Relaxed crystal structures

Mg2MnWO6 (R3), relaxed in PBE0:
{"group": "R3", "cell": {"a": 5.181, "c": 14.028}, "sites": [["Mg", "3a", 0, 0, 0], ["Mg", "3a", 0, 0, 0.5012], ["Mn", "3a", 0, 0, 0.2194], ["W", "3a", 0, 0, 0.7047], ["O", "9b", 0.0062, 0.643, 0.4342], ["O", "9b", 0.0074, 0.2898, 0.6103]]}

ScWO4 (P2/c), relaxed in r2SCAN+U:
{"group": "P2/c", "cell": {"a": 4.858, "b": 5.636, "c": 5.026, "beta": 93.69}, "sites": [["Sc", "2e", 0, 0.1887, 0.25], ["W", "2f", 0.5, 0.6796, 0.25], ["O", "4g", 0.2325, 0.1063, 0.6067], ["O", "4g", 0.2779, 0.4014, 0.049]]}

ScWO4 (P-1), relaxed in r2SCAN+U:
{"group": "P-1", "cell": {"a": 4.765, "b": 5.63, "c": 5.211, "alpha": 91.73, "beta": 92.5, "gamma": 89.74}, "sites": [["Sc", "2i", 0.0053, 0.1722, 0.242], ["W", "2i", 0.4989, 0.6648, 0.2585], ["O", "2i", 0.2399, 0.1257, 0.6037], ["O", "2i", 0.7731, 0.1228, 0.905], ["O", "2i", 0.2969, 0.3869, 0.0808], ["O", "2i", 0.7242, 0.3902, 0.4397]]}

LuWO4 (Cmmm), relaxed in r2SCAN+U:
{"group": "Cmmm", "cell": {"a": 6.714, "b": 6.896, "c": 3.271}, "sites": [["Lu", "2a", 0, 0, 0], ["W", "2c", 0.5, 0, 0.5], ["O", "4h", 0.2177, 0, 0.5], ["O", "4i", 0, 0.3209, 0]]}
